Relaxed structures: amorphous Si58Al15B14Sr13 oxynitride with 58% N

A learned potential made each cell by melting and quenching, and DFT then relaxed it at 0 K.

A cell of the glass, with its volume free (Al6B6N32O23Si24Sr5), relaxed in r2SCAN+rVV10:
96
Lattice="10.5948 0 0 0 10.5948 0 0 0 10.5948" pbc="T T T"
N 10.416 10.147 0.213
N 6.118 0.829 0.429
N 8.83 1.77 0.35
O 0.773 7.218 0.446
Si 7.199 2.205 0.547
Si 4.621 8.381 0.513
O 7.387 5.652 0.59
Si 2.188 6.411 0.92
B 8.199 6.78 0.914
N 2.723 1.328 1.022
B 6.465 10.269 1.117
Si 9.311 0.384 1.192
N 3.35 7.61 1.377
Sr 1.792 9.591 1.473
N 5.765 9.084 1.556
O 7.85 10.102 1.592
N 8.438 7.447 2.134
N 7.067 2.78 2.163
O 4.038 3.378 2.277
Si 3.362 1.878 2.445
N 2.055 5.59 2.388
O 9.85 4.953 2.566
Al 7.128 8.61 2.742
N 9.825 0.695 2.761
Al 3.504 6.763 3.036
O 4.742 1.099 3.071
Al 8.244 3.919 3.115
Si 9.148 6.401 3.273
Si 6.192 1.911 3.359
Si 0.759 5.24 3.432
N 5.06 5.803 3.409
Si 4.639 4.178 3.564
N 2.161 1.691 3.683
Al 0.622 0.627 3.924
N 7.894 5.499 3.963
N 0.077 6.851 3.954
O 1.144 9.561 3.974
Si 8.872 1.196 4.083
N 7.196 0.694 4.178
O 8.824 2.805 4.31
N 5.841 3.221 4.41
Si 6.42 6.173 4.433
N 2.86 7.669 4.434
N 6.685 7.918 4.541
Si 1.233 8.012 4.564
O 3.433 4.026 4.659
N 0.908 4.163 4.71
Si 2.132 2.998 4.854
O 9.995 0.802 5.24
Sr 3.359 10.422 5.213
B 6.574 0.277 5.401
B 6.723 8.429 5.891
O 5.44 0.882 5.962
N 6.01 5.392 5.952
Si 5.901 3.657 6.052
Sr 3.074 5.927 6.145
O 0.982 8.137 6.214
N 2.235 2.125 6.314
N 6.803 9.793 6.312
Sr 10.089 2.928 6.463
O 7.188 3.201 6.979
O 4.617 3.342 6.995
O 6.631 7.639 7.095
B 5.621 10.529 7.159
O 4.364 9.782 7.413
Si 3.151 2.84 7.512
Si 6.185 6.113 7.475
O 2.258 4.276 7.842
Si 1.315 8.429 7.758
O 4.644 5.824 7.991
O 6.089 0.506 8.326
N 2.811 7.731 8.319
N 1.781 10.028 8.366
O 10.108 0.883 8.511
Si 7.486 3.691 8.552
N 7.289 5.431 8.585
N 10.441 8.442 8.643
O 9.093 3.452 8.677
Si 3.357 9.393 8.658
Sr 7.601 9.247 8.854
N 3.559 2.084 9.027
O 0.296 5.719 8.993
Si 3.89 6.615 9.204
Si 0.214 10.156 9.177
Si 1.551 4.669 9.274
Al 5.351 1.59 9.491
Al 9.962 2.287 9.65
N 6.562 2.984 9.746
Si 10.349 7.113 9.731
B 7.694 5.985 9.844
N 1.071 3.136 9.947
N 5.191 7.438 9.863
N 2.769 5.577 10.109
N 8.685 7.068 10.139
O 3.81 9.633 10.213
Si 2.446 2.179 10.27

A cell of the glass, with its volume free (Al7B6N33O24Si24Sr6), relaxed in r2SCAN+rVV10:
100
Lattice="10.6807 0 0 0 10.6807 0 0 0 10.6807" pbc="T T T"
O 9.805 3.581 0.029
N 2.393 7.053 0.01
B 6.946 9.612 0.047
N 7.383 8.292 0.378
Sr 6.278 4.672 0.547
O 8.317 1.724 0.57
N 1.902 4.258 0.78
N 0.897 9.397 0.903
N 6.204 10.546 0.889
N 1.021 1.467 1.004
N 0.132 6.608 0.955
Si 1.429 7.868 1.283
N 3.42 10.366 1.29
Si 1.704 0.007 1.521
O 4.439 3.604 1.833
B 7.397 8 1.835
Si 4.955 10.439 2.036
Si 8.532 2.405 2.156
Si 2.889 4.005 2.175
O 6.793 6.848 2.366
N 7.222 3.44 2.487
Si 0.759 1.952 2.619
O 8.265 0.929 2.788
N 10.041 2.831 2.771
N 2.185 7.75 2.77
Al 5.574 2.823 2.93
N 7.921 8.888 2.911
O 5.166 9.172 3.024
N 4.908 1.093 3.067
O 2.076 2.852 3.122
O 1.294 0.422 3.166
Sr 0.299 5.184 3.162
N 2.967 5.117 3.41
Si 2.961 6.716 3.802
Al 6.029 7.834 3.753
Si 7.928 10.45 3.755
Sr 2.911 9.678 4.15
B 5.574 1.144 4.298
Si 8.845 8.291 4.343
Sr 7.81 5.077 4.422
O 4.508 7.142 4.411
N 10.138 7.275 4.418
N 6.686 0.363 4.829
N 9.199 9.968 4.771
N 5.508 2.489 4.975
N 7.385 7.685 5.125
O 10.084 4.341 5.312
N 2.238 6.921 5.395
Sr 3.247 3.708 5.49
O 8.088 2.87 5.566
Si 0.627 7.482 5.646
Si 6.874 1.805 5.813
N 0.811 9.342 6.082
Si 10.06 10.393 6.145
Si 9.493 3.244 6.312
O 10.306 1.623 6.384
Al 3.846 7.227 6.369
N 3.777 9.115 6.561
Si 6.875 7.652 6.737
N 5.613 6.561 6.771
O 1.356 3.858 7.009
N 0.07 6.771 7.106
O 6.306 9.338 7.138
Si 2.159 9.665 7.126
N 2.232 0.715 7.201
B 4.905 9.736 7.167
N 7.001 1.465 7.47
Al 1.03 2.118 7.486
N 9.164 9.962 7.542
Si 0.333 5.119 7.553
N 9.481 4.128 7.811
O 4.801 0.152 7.927
Si 7.523 10.529 7.904
O 4.045 2.544 8
Al 9.669 8.016 8.026
N 7.897 7.539 8.073
Si 3.5 1.063 8.272
Si 5.174 5.977 8.308
N 3.598 6.641 8.251
Al 5.77 2.692 8.395
O 5.719 4.437 8.44
O 1.913 8.813 8.502
O 0.696 2.038 9.126
N 0.558 5.191 9.264
Si 3.002 7.812 9.331
Si 9.598 4.609 9.514
O 5.972 6.589 9.647
N 7.398 10.459 9.593
Si 7.528 7.144 9.683
O 3.223 0.633 9.804
O 9.939 8.038 9.775
O 4.002 9.026 9.914
O 6.057 2.321 10.081
Sr 10.123 10.676 10.136
N 8.692 5.969 10.21
B 3.562 10.184 10.523
Si 6.95 1.113 10.645
Al 0.801 2.914 10.632
B 9.859 6.928 10.598
Si 1.378 5.687 10.677

A cell of the glass, with its volume free (Al6B6N34O25Si26Sr6), relaxed in r2SCAN+rVV10:
103
Lattice="11.1036 0 0 0 11.1036 0 0 0 11.1036" pbc="T T T"
Si 2.848 6.716 0.005
Si 8.011 5.958 0.121
Si 7.513 1.315 0.262
N 10.237 9.101 0.373
N 1.635 1.451 0.457
Al 0.898 3.403 0.567
N 1.495 7.498 0.726
O 0.23 5.042 0.899
N 6.334 9.118 0.885
N 8.787 0.304 0.988
O 4.277 2.16 1.047
N 8.312 4.542 0.979
O 3.816 10.139 0.957
O 3.548 5.793 1.089
Si 6.439 7.51 1.289
Si 5.324 10.517 1.288
B 5.366 2.843 1.42
O 8.109 7.179 1.369
N 6.769 2.186 1.688
N 5.606 4.209 1.713
Si 2.776 1.871 1.751
Si 0.631 6.327 1.771
Al 9.449 8.27 1.849
N 2.029 3.365 2.046
Si 7.255 3.877 2.05
Si 4.628 5.468 2.246
Sr 1.802 9.901 2.214
O 5.555 6.828 2.473
O 10.608 7.203 2.497
Si 9.057 10.995 2.65
N 5.426 0.071 2.854
O 8.784 9.43 2.902
N 2.955 0.887 3.106
O 1.476 5.814 3.061
O 10.595 0.171 3.192
Si 6.545 1.27 3.317
Si 2.262 4.392 3.378
O 3.822 4.923 3.517
B 4.162 0.344 3.645
O 8.066 0.775 3.579
O 7.624 4.085 3.575
O 5.956 2.163 4.469
B 10.99 11.101 4.561
O 1.711 3.909 4.798
N 0.811 10.007 4.783
O 4.185 0.038 4.989
B 1.582 8.97 4.959
Si 8.057 4.332 5.105
N 2.331 7.888 5.057
N 9.052 5.659 5.23
Sr 0.375 5.896 5.386
N 10.703 0.843 5.645
Sr 2.222 1.685 5.636
O 8.604 2.866 5.64
O 4.259 6.091 5.98
N 6.864 4.972 6.338
Si 3.41 7.454 6.279
Si 9.689 1.898 6.442
Si 8.043 6.321 6.402
N 7.275 7.923 6.54
Al 4.474 10.477 6.558
Sr 6.36 2.235 6.793
N 4.484 8.665 6.781
Si 5.262 5.274 7.012
B 8.575 8.304 7.138
O 9.055 9.565 7.171
O 6.14 10.878 7.32
O 3.055 11.092 7.438
O 8.628 1.098 7.541
N 4.552 3.834 7.546
O 2.337 7.052 7.51
N 9.208 7.072 7.524
Si 5.888 8.095 7.527
Sr 0.466 10.158 7.527
N 10.46 2.713 7.676
B 3.291 3.608 7.944
Al 7.842 10.659 7.87
N 2.063 3.253 8.223
N 0.215 5.342 8.171
N 5.525 6.494 8.216
Si 0.451 3.644 8.541
Si 1.428 6.433 8.675
Si 10.082 6.435 8.814
Al 9.688 1.856 9.158
N 6.003 8.745 9.208
N 0.258 7.6 9.269
Sr 3.848 10.356 9.604
N 8.201 10.184 9.674
N 10.569 0.346 9.811
Si 5.454 7.172 9.75
O 2.333 5.793 9.867
N 9.088 5.721 9.972
N 10.924 3.241 10.135
N 8.239 2.34 10.22
O 3.991 7.637 10.404
Si 6.747 9.779 10.401
N 1.547 9.878 10.364
Si 0.949 0.306 10.6
Al 9.247 3.899 10.641
Si 0.56 8.524 10.7
Si 9.467 10.484 10.766
N 6.124 0.236 10.992
N 6.38 6.491 10.988

A cell of the glass, with its volume free (Al6B6N32O23Si24Sr5), relaxed in r2SCAN+rVV10:
96
Lattice="10.4555 0 0 0 10.4555 0 0 0 10.4555" pbc="T T T"
Si 4.289 8.032 0.087
N 8.376 8.151 0.191
O 3.086 6.951 0.298
O 1.106 8.622 0.333
Sr 1.627 3.442 0.435
Si 8.921 6.498 0.425
O 5.659 7.236 0.518
Si 0.877 10.171 0.502
Si 8.076 3.137 0.647
N 8.19 4.899 0.895
Si 1.503 7.15 0.906
N 3.931 9.368 1.039
O 9.584 2.626 1.216
Al 5.109 1.889 1.284
Al 6.96 8.087 1.385
N 6.65 2.862 1.496
O 10.241 6.87 1.564
N 4.397 3.747 1.693
O 0.451 0.426 1.856
B 5.818 3.847 2.069
B 7.514 5.457 2.059
N 7.928 6.787 2.295
Si 9.751 1.488 2.426
O 8.301 0.785 2.525
O 1.943 4.999 2.491
N 6.361 9.344 2.536
Si 4.687 9.79 2.537
N 1.918 7.501 2.624
N 4.469 0.98 2.696
N 6.427 4.915 2.831
Si 3.395 4.234 3.001
Si 9.335 7.396 3.058
B 2.895 8.294 3.144
Si 7.707 9.942 3.373
Si 1.368 6.155 3.564
N 9.049 8.937 3.571
N 2.698 2.945 3.757
N 3.801 8.967 3.811
N 10.245 2.143 3.856
B 5.699 5.627 3.878
N 4.296 5.31 4.034
N 10.214 6.335 4.11
Al 3.746 1.497 4.284
Si 1.331 2.336 4.514
Sr 8.549 4.365 4.733
O 6.471 6.378 4.768
O 7.393 0.129 4.922
O 2.066 0.917 5.028
N 1.95 6.074 5.168
Sr 10.019 10.391 5.43
N 5.093 1.717 5.543
Si 3.541 5.598 5.591
O 0.877 3.264 5.815
Si 0.469 6.648 5.946
Si 6.261 0.606 6.038
O 0.388 8.297 5.972
O 3.499 4.114 6.31
Si 6.026 6.266 6.402
Sr 3.2 8.787 6.409
O 6.423 4.643 6.518
N 4.418 6.638 6.542
Al 5.724 3.017 6.723
N 9.403 5.975 6.674
O 5.653 9.673 6.733
O 8.825 3.694 7.087
N 6.947 1.573 7.349
Si 0.865 2.93 7.385
B 9.652 4.733 7.422
B 0.45 8.328 7.526
N 6.879 7.305 7.573
N 1.224 7.016 7.669
N 10.34 1.578 7.789
O 1.189 9.606 7.773
O 2.344 2.462 7.912
Si 3.404 3.733 7.895
Si 8.588 6.979 7.85
Al 8.59 2.237 7.988
N 9.444 8.461 8.038
Si 6.047 8.841 8.135
N 0.402 4.401 8.158
O 4.903 3.28 8.253
Si 0.76 0.427 8.66
Si 1.475 5.709 8.722
N 2.918 4.866 8.992
N 4.515 8.798 8.978
N 7.192 9.917 8.979
Si 6.616 1.149 9.151
O 8.823 6.075 9.222
Si 8.708 9.208 9.402
N 7.848 2.291 9.641
O 9.982 10.34 9.818
N 1.929 0.611 9.928
Sr 5.297 5.048 9.907
N 5.15 1.204 10.012
Al 3.825 10.42 9.956
O 0.926 5.957 10.289

A cell of the glass, with its volume free (Al7B6N35O25Si26Sr6), relaxed in r2SCAN+rVV10:
105
Lattice="11.0892 0 0 0 11.0892 0 0 0 11.0892" pbc="T T T"
O 5.141 3.304 0.131
O 8.402 5.815 0.138
Si 6.518 2.44 0.163
O 2.59 10.323 0.386
N 5.075 10.147 0.504
N 2.74 2.177 0.742
Sr 1.005 8.426 0.761
Al 8.447 0.574 0.93
N 6.506 7.654 0.916
B 3.754 9.736 0.968
N 7.83 9.957 1.264
Si 7.87 6.634 1.428
N 6.937 1.604 1.521
Si 6.265 9.35 1.511
N 9.24 7.56 1.946
N 3.47 8.781 1.973
O 10.459 10.03 1.961
Si 9.025 9.276 2.243
O 1.48 4.081 2.272
Al 2.177 2.453 2.502
N 7.127 5.542 2.477
O 0.912 1.351 2.619
O 9.054 1.049 2.669
Sr 4.772 6.374 2.705
N 0.875 6.487 2.663
B 1.641 5.266 2.914
B 7.43 4.404 3.045
Al 10.712 0.387 3.101
Si 7.503 1.591 3.102
Si 10.369 6.869 3.052
N 5.802 9.169 3.24
Si 3.971 9.31 3.51
N 7.694 3.234 3.64
N 2.655 5.439 3.94
O 9.611 5.721 3.901
N 8.571 9.465 3.887
O 3.336 2.662 3.96
O 10.816 8.08 4.154
N 6.62 0.66 4.274
Al 1.538 7.038 4.441
Si 6.97 9.933 4.419
N 3.839 10.735 4.484
Al 4.738 1.219 4.677
N 2.91 8.369 4.663
Si 3.414 4.175 4.83
N 10.82 10.804 4.752
Si 9.962 9.346 4.934
N 5.044 4.562 5.003
Al 8.305 3.264 5.327
Si 9.809 5.959 5.539
N 0.455 5.977 5.727
O 9.229 1.865 5.774
O 8.816 7.245 5.835
Si 3.06 9.804 5.768
N 7.056 9.426 6.038
O 4.747 2.129 6.248
N 9.142 4.624 6.252
Sr 4.234 6.913 6.281
Si 5.504 3.672 6.38
Si 0.26 10.723 6.38
O 0.383 3.082 6.518
N 2.672 4.287 6.508
N 10.342 9.313 6.618
N 1.886 10.614 6.592
N 7.072 3.225 6.727
Si 0.954 4.625 6.656
Si 7.71 8.065 6.776
Si 10.205 2.164 7.042
N 4.129 9.217 6.956
O 6.501 6.985 7.18
Sr 7.308 0.591 7.275
N 10.789 0.728 7.642
Si 8.267 4.101 7.593
Sr 2.452 1.621 7.661
N 5.071 4.762 7.75
B 4.918 9.692 7.877
Si 3.395 4.688 8.128
O 8.563 8.237 8.196
Si 10.163 8.638 8.158
N 9.244 2.871 8.315
O 0.659 4.927 8.278
O 2.777 6.27 8.29
O 0.186 7.456 8.277
Si 6.221 5.886 8.404
O 7.691 5.211 8.608
N 5.731 10.218 8.785
Si 1.204 6.38 8.879
Al 10.695 0.233 9.446
N 3.037 3.661 9.392
O 10.523 9.587 9.435
N 5.588 6.636 9.741
N 3.876 1.038 9.905
O 1.156 0.842 9.991
Si 9.13 2.619 9.995
Si 5.275 0.032 10.105
O 6.454 1.202 10.138
N 9.457 1.085 10.549
Si 3.796 2.703 10.535
O 1.258 6.447 10.467
N 7.734 3.417 10.647
O 9.888 4.035 10.629
B 6.048 7.223 10.781
Si 2.467 0.751 10.903
B 8.593 4.527 10.894
Sr 1.081 4.097 10.977

A cell of the glass, with its volume free (Al6B6N32O23Si24Sr5), relaxed in r2SCAN+rVV10:
96
Lattice="10.5425 0 0 0 10.5425 0 0 0 10.5425" pbc="T T T"
Al 1.76 4.466 0.121
B 8.932 0.063 0.205
B 4.971 9.194 0.187
B 9.987 3.956 0.338
N 5.244 0.077 0.387
Si 3.95 6.873 0.483
Si 6.689 7.067 0.512
N 8.6 3.757 0.579
N 3.712 8.608 0.562
O 9.24 9.335 0.721
O 1.615 0.459 0.878
N 9.521 1.182 0.879
N 2.628 5.905 1.053
N 6.853 1.773 1.183
N 0.498 3.443 1.376
N 5.378 6.496 1.448
Si 0.552 1.497 1.495
Si 8.412 2.354 1.511
N 8.015 7.278 1.58
Al 2.358 9.544 1.669
Si 6.052 0.411 1.868
Si 8.452 8.848 2.117
N 1.332 8.058 2.202
B 8.208 6.057 2.343
Si 2.416 6.783 2.543
N 7.009 9.723 2.607
N 9.56 5.754 2.71
Si 10.033 4.104 2.866
O 7.096 5.353 2.863
O 5.19 1.011 3.092
O 0.649 1.364 3.102
N 8.868 2.811 3.095
O 2.985 10.215 3.148
Si 5.541 6.367 3.228
N 3.879 7.098 3.471
Al 0.069 7.316 3.454
N 9.452 8.84 3.468
O 1.473 5.975 3.612
Sr 6.082 3.069 3.958
Si 4.124 0.223 4.1
O 6.565 7.441 4.061
Si 6.551 9.068 4.197
Si 10.322 2.073 4.299
N 0.075 3.8 4.464
O 2.933 3.689 4.639
O 5.382 5.266 4.678
N 4.977 9.391 4.693
Al 1.583 4.741 4.812
Si 9.235 9.802 4.845
O 9.287 0.923 4.913
Si 3.866 8.103 4.89
Sr 8.31 5.426 5.05
O 10.229 6.939 5.234
O 7.656 9.584 5.291
N 3.962 1.269 5.359
O 1.124 1.71 5.488
Si 2.751 2.349 5.52
N 2.377 8.596 5.663
O 7.155 3.371 6.124
O 10.218 9.417 6.069
N 4.167 7.002 6.296
Si 5.105 5.555 6.355
O 1.665 5.744 6.351
Si 0.182 6.598 6.729
Si 2.538 7.207 6.705
Si 1.163 9.35 6.756
N 6.679 5.617 7.058
N 2.499 2.683 7.188
B 7.197 4.215 7.201
Sr 7.973 1.342 7.322
Si 1.038 1.733 7.291
N 4.301 4.488 7.477
N 9.581 5.693 7.499
N 1.472 0.145 7.676
N 10.255 2.618 7.735
N 1.139 7.757 7.661
Sr 4.165 0.475 7.814
O 6.264 9.808 7.843
B 3.117 3.685 7.948
Al 7.923 6.365 8.208
Si 9.746 4.111 8.312
N 7.998 3.941 8.389
O 8.283 8.078 8.542
O 5.969 1.847 8.842
Si 7.149 9.177 8.995
Si 4.419 4.779 9.211
N 2.927 3.955 9.37
O 4.268 6.398 9.486
N 7.888 0.095 9.749
N 0.038 4.659 9.797
O 7.392 6.06 9.925
Al 7.257 4.256 10.006
Si 6.449 1.081 10.13
O 5.556 4.174 10.151
N 6.147 8.432 10.219
Sr 0.031 7.42 10.301
